Relaxed crystal structures

Sr2CuRuO6 (R-3), relaxed in r2SCAN:
{"group": "R-3", "cell": {"a": 5.547, "c": 13.361}, "sites": [["Ru", "3a", 0, 0, 0], ["Cu", "3b", 0, 0, 0.5], ["Sr", "6c", 0, 0, 0.2504], ["O", "18f", 0.1187, 0.328, 0.0828]]}

Na2Cu2IrO6 (C2/m), relaxed in r2SCAN:
{"group": "C2/m", "cell": {"a": 5.641, "b": 8.645, "c": 5.821, "beta": 113.35}, "sites": [["Na", "4g", 0, 0.1778, 0], ["Cu", "4h", 0, 0.3363, 0.5], ["Ir", "2c", 0, 0, 0.5], ["O", "4i", 0.2464, 0, 0.3317], ["O", "8j", 0.1982, 0.1659, 0.7083]]}

K2Cu2IrO6 (C2/m), relaxed in r2SCAN:
{"group": "C2/m", "cell": {"a": 5.699, "b": 8.748, "c": 6.526, "beta": 111.12}, "sites": [["K", "4g", 0, 0.1768, 0], ["Cu", "4h", 0, 0.3354, 0.5], ["Ir", "2c", 0, 0, 0.5], ["O", "4i", 0.2573, 0, 0.3562], ["O", "8j", 0.189, 0.164, 0.6809]]}

Na2Cu2RuO6 (C2/m), relaxed in r2SCAN:
{"group": "C2/m", "cell": {"a": 5.288, "b": 8.777, "c": 5.716, "beta": 109.82}, "sites": [["Na", "4g", 0, 0.1737, 0], ["Cu", "4h", 0, 0.3352, 0.5], ["Ru", "2c", 0, 0, 0.5], ["O", "4i", 0.2526, 0, 0.3135], ["O", "8j", 0.2187, 0.1661, 0.695]]}
